Relaxed surfaces of HOCaS3CdIn (R3m)

Miller indices refer to the conventional cell with roughly a = 3.8 Å, c = 34.2 Å. A slab's termination, or an adsorbate's site, needn't be the most stable one. Unless it was free, the lattice is the bulk crystal's, which may come from another functional.

A (11-20) slab (6 Ca, 6 Cd, 6 H, 6 In, 6 O and 18 S atoms), relaxed in r2SCAN+rVV10 with the first 16 atoms held:
48
Lattice="6.5404 0 0 2.1801 11.3148 0 0 0 24.4602" pbc="T T F"
H 4.36 0.333 11.286
O 4.36 1.297 11.286
Ca 6.54 2.049 11.286
S 2.18 3.939 11.286
Cd 4.36 5.318 11.286
S 6.54 7.068 11.286
In 2.18 8.668 11.286
S 4.36 9.986 11.286
H 1.09 0.333 13.174
O 1.09 1.297 13.174
Ca 3.27 2.049 13.174
S 5.45 3.939 13.174
Cd 1.09 5.318 13.174
S 3.27 7.068 13.174
In 5.45 8.668 13.174
S 7.63 9.986 13.174
H 4.111 0.621 6.944
S 4.002 10.06 7.223
S 2.03 3.775 7.251
O 4.602 1.227 7.506
S 6.646 7.236 7.516
Ca 6.76 1.525 7.593
Cd 4.047 5.033 7.71
In 2.091 8.676 7.777
Cd 1.074 5.292 9.171
In 5.382 8.817 9.161
Ca 3.369 2.001 9.28
S 5.515 3.836 9.282
S 3.4 7.034 9.28
O 1.226 1.209 9.541
S 7.565 10.13 9.503
H 1.312 0.26 9.725
H 4.582 0.26 14.736
O 4.496 1.209 14.919
S 4.295 10.13 14.957
Ca 6.64 2.001 15.18
S 2.245 3.836 15.178
S 6.67 7.034 15.18
Cd 4.344 5.292 15.289
In 2.112 8.817 15.299
Cd 7.317 5.033 16.75
In 5.361 8.676 16.683
Ca 3.49 1.525 16.867
S 3.375 7.236 16.945
O 1.332 1.227 16.954
S 5.3 3.775 17.209
S 7.273 10.06 17.237
H 0.84 0.621 17.516

A (11-20) slab (9 Ca, 9 Cd, 9 H, 9 In, 9 O and 27 S atoms), relaxed in r2SCAN+rVV10 with the first 24 atoms held:
72
Lattice="6.5404 0 0 2.1801 11.3148 0 0 0 30.1244" pbc="T T F"
H 1.09 0.333 13.174
O 1.09 1.297 13.174
Ca 3.27 2.049 13.174
S 5.45 3.939 13.174
Cd 1.09 5.318 13.174
S 3.27 7.068 13.174
In 5.45 8.668 13.174
S 7.63 9.986 13.174
H 4.36 0.333 15.062
O 4.36 1.297 15.062
Ca 6.54 2.049 15.062
S 2.18 3.939 15.062
Cd 4.36 5.318 15.062
S 6.54 7.068 15.062
In 2.18 8.668 15.062
S 4.36 9.986 15.062
H 1.09 0.333 16.95
O 1.09 1.297 16.95
Ca 3.27 2.049 16.95
S 5.45 3.939 16.95
Cd 1.09 5.318 16.95
S 3.27 7.068 16.95
In 5.45 8.668 16.95
S 7.63 9.986 16.95
H 4.067 0.689 6.846
S 3.954 10.043 7.134
S 2.008 3.64 7.157
S 6.654 7.192 7.446
O 4.592 1.172 7.49
Ca 6.757 1.393 7.621
Cd 3.982 4.934 7.681
In 2.078 8.639 7.767
Cd 1.057 5.231 9.026
In 5.333 8.8 9.008
S 5.507 3.792 9.248
S 3.422 6.975 9.196
Ca 3.361 1.948 9.263
S 7.509 10.064 9.486
O 1.216 1.166 9.592
H 1.327 0.238 9.863
S 2.194 4.008 11.125
S 4.283 9.849 11.146
Cd 4.424 5.283 11.233
H 4.423 0.349 11.294
O 4.372 1.315 11.284
Ca 6.562 2.096 11.311
In 2.073 8.596 11.325
S 6.561 7.004 11.351
H 4.423 0.349 18.83
O 4.372 1.315 18.84
Ca 6.562 2.096 18.813
S 6.561 7.004 18.773
In 2.073 8.596 18.8
Cd 4.424 5.283 18.891
S 2.194 4.008 18.999
S 4.283 9.849 18.978
H 1.327 0.238 20.262
O 1.216 1.166 20.533
S 7.509 10.064 20.638
Ca 3.361 1.948 20.861
S 5.507 3.792 20.877
S 3.422 6.975 20.928
Cd 1.057 5.231 21.098
In 5.333 8.8 21.116
Cd 3.982 4.934 22.443
In 2.078 8.639 22.358
Ca 6.757 1.393 22.504
O 4.592 1.172 22.635
S 6.654 7.192 22.678
S 2.008 3.64 22.968
S 3.954 10.043 22.99
H 4.067 0.689 23.279
